Relaxed structures: amorphous Zr69Ta31 oxide

A learned potential made each cell by melting and quenching, and DFT then relaxed it at 0 K.

A cell of the glass, with its volume free (O69Ta10Zr22), relaxed in r2SCAN+rVV10:
101
Lattice="10.8262 0 0 0 10.8262 0 0 0 10.8262" pbc="T T T"
O 8.534 4.605 0.018
O 8.635 8.612 0.022
O 6.119 8.665 0.034
Zr 5.086 6.878 0.147
O 4.643 4.922 0.157
O 3.328 8.01 0.29
O 0.094 0.12 0.355
O 0.399 7.12 0.612
Zr 10.442 9.05 0.773
Ta 0.196 2.094 0.911
Ta 4.716 3.15 0.97
O 6.959 6.495 1.015
O 4.727 1.246 1.09
O 0.491 3.893 1.104
O 2.7 10.575 1.078
O 6.635 3.209 1.239
O 9.173 2.056 1.757
Zr 7.271 8.335 1.948
O 6.531 10.269 1.916
Zr 7.756 4.946 2.022
Zr 0.871 5.629 1.957
O 3.277 3.146 2.141
O 4.971 7.575 2.302
Zr 3.084 8.683 2.283
O 2.669 6.391 2.435
O 0.931 1.538 2.531
O 1.045 9.123 2.471
O 9.186 9.096 2.481
Zr 2.991 1.143 2.727
O 9.717 4.97 2.73
O 5.527 4.892 2.808
O 4.098 10.191 3.186
O 7.809 6.623 3.382
O 5.065 1.768 3.625
O 7.548 3.439 3.606
O 10.816 6.988 3.747
Zr 9.227 1.981 3.829
Zr 4.131 6.212 3.871
Zr 5.973 10.692 3.857
O 6.752 8.808 4.034
Zr 10.552 9.012 3.99
Ta 5.665 3.451 4.122
O 1.232 4.634 4.062
O 3.141 8.006 4.378
O 7.795 0.791 4.581
O 2.434 0.91 4.59
O 10.334 0.292 4.729
O 3.896 4.218 4.67
Ta 10.263 5.263 4.657
O 9.772 3.443 5.024
Ta 7.442 7.403 5.141
O 5.792 6.335 5.248
O 8.955 8.786 5.442
O 9.015 6.311 5.802
O 6.149 3.199 5.863
Zr 2.147 4.377 5.92
O 0.693 8.979 5.892
O 5.711 10.417 5.901
Zr 1.253 0.518 6.089
O 0.575 5.727 6.208
O 3.357 6.123 6.224
Zr 2.591 8.062 6.344
O 1.337 2.556 6.385
Zr 8.667 0.063 6.498
O 2.92 10.13 6.684
O 7.002 7.702 7.012
O 10.145 1.15 7.135
Zr 10.136 7.674 7.071
O 4.403 8.27 7.341
O 7.498 1.458 7.373
Zr 5.337 6.303 7.392
O 7.076 4.909 7.455
Ta 4.713 10.301 7.459
Ta 6.168 2.762 7.675
O 4.823 1.435 7.754
O 4.632 4.29 7.872
O 1.234 7.501 7.948
O 9.084 9.32 7.907
O 1.87 4.067 8.198
O 9.713 4.063 8.225
O 1.404 0.615 8.295
Zr 0.364 2.526 8.376
O 6.186 9.853 8.639
O 9.099 6.788 8.663
Ta 8.308 5.016 8.918
O 3.773 6.403 9.061
Zr 7.557 8.382 9.103
O 7.002 3.359 9.321
O 6.403 6.625 9.27
Ta 3.327 4.448 9.363
O 3.767 10.474 9.451
Zr 1.895 7.208 9.877
O 9.875 2.194 9.994
O 4.013 2.795 10.028
O 1.115 9.135 9.978
Ta 1.95 0.032 10.067
O 7.113 0.731 10.317
O 1.579 1.997 10.327
O 2.036 5.305 10.57
Zr 8.037 2.355 10.788
Zr 5.51 10.593 10.766

A cell of the glass, with its volume free (O69Ta10Zr22), relaxed in r2SCAN+rVV10:
101
Lattice="10.8189 0 0 0 10.8189 0 0 0 10.8189" pbc="T T T"
O 7.365 1.112 0.009
O 4.068 8.126 0.107
O 5.929 9.504 0.246
O 2.14 2.43 0.408
Zr 6.416 7.53 0.566
Zr 9.084 10.758 0.584
Zr 9.954 5.765 0.733
O 7.809 5.766 0.817
Ta 2.796 6.888 0.789
O 0.818 7.023 0.944
O 0.559 4.3 0.962
O 10.744 9.737 1.125
Zr 1.526 0.333 1.206
Zr 7.676 2.995 1.421
Zr 5.783 0.246 1.476
O 3.583 10.52 1.523
O 4.859 6.393 1.593
O 9.231 1.712 1.81
O 2.812 5.278 1.872
Ta 2.049 3.445 2.013
O 7.752 10.293 2.043
O 2.523 8.128 2.271
O 9.595 6.767 2.431
O 0.972 1.868 2.499
O 6.405 4.356 2.553
Zr 0.346 8.185 2.614
O 6.4 1.793 2.703
O 3.857 3.272 2.71
O 7.085 7.696 2.664
O 8.959 4.063 2.758
Ta 4.664 5.035 2.926
O 1.294 10.188 3.083
Zr 7.832 5.837 3.2
O 5.516 10.153 3.366
Zr 3.324 9.655 3.519
Zr 10.213 2.598 3.633
O 1.01 4.083 3.639
Zr 7.656 9.322 3.782
O 9.692 9.147 3.957
O 3.548 0.813 4.206
O 0.877 7.091 4.2
O 5.848 5.93 4.369
O 9.382 0.994 4.533
Zr 5.635 1.14 4.543
O 3.498 5.449 4.496
O 4.137 8.187 4.703
Zr 1.523 5.525 5.038
O 8.735 5.926 4.985
Zr 0.173 10.43 5.021
O 1.043 1.432 5.062
O 1.962 9.424 5.265
O 7.214 10.755 5.369
O 4.527 2.705 5.475
O 7.313 8.19 5.573
O 6.997 2.545 5.663
O 9.93 3.207 5.702
Ta 4.592 6.658 5.767
Zr 2.777 1.592 5.994
O 4.731 10.606 6.184
O 2.007 3.52 6.279
Zr 8.746 1.564 6.514
Ta 8.443 6.919 6.533
O 2.709 6.843 6.621
O 0.327 5.454 6.69
Zr 3.31 9.168 6.746
Ta 5.7 3.397 6.848
O 10.211 0.031 6.88
O 5.187 5.182 6.937
O 5.159 8.021 7.014
Zr 6.471 9.73 7.043
Ta 0.326 3.531 7.231
O 10.028 7.647 7.191
O 2.239 0.086 7.31
O 7.967 5.603 7.733
O 7.338 0.716 7.896
O 4.717 2.262 8.034
O 9.664 2.539 8.123
O 7.785 8.417 8.054
O 7.006 3.209 8.275
O 1.218 2.138 8.423
Zr 1.012 6.656 8.362
Zr 0.651 0.083 8.694
O 3.285 8.866 8.692
O 5.39 10.463 8.757
O 0.602 4.578 8.9
O 0.552 8.718 8.868
Ta 9.35 8.453 9.148
Ta 6.148 1.567 9.289
O 9.446 10.343 9.342
Zr 7.393 4.869 9.621
O 10.002 6.62 9.651
O 2.343 6.376 9.822
O 6.214 6.438 9.771
Ta 4.038 9.876 10.083
O 2.226 10.621 10.137
Zr 0.235 3.01 10.177
O 0.015 1.042 10.582
O 4.778 1.037 10.599
O 6.355 3.359 10.6
O 9.118 3.89 10.606
O 8.413 8.465 10.81
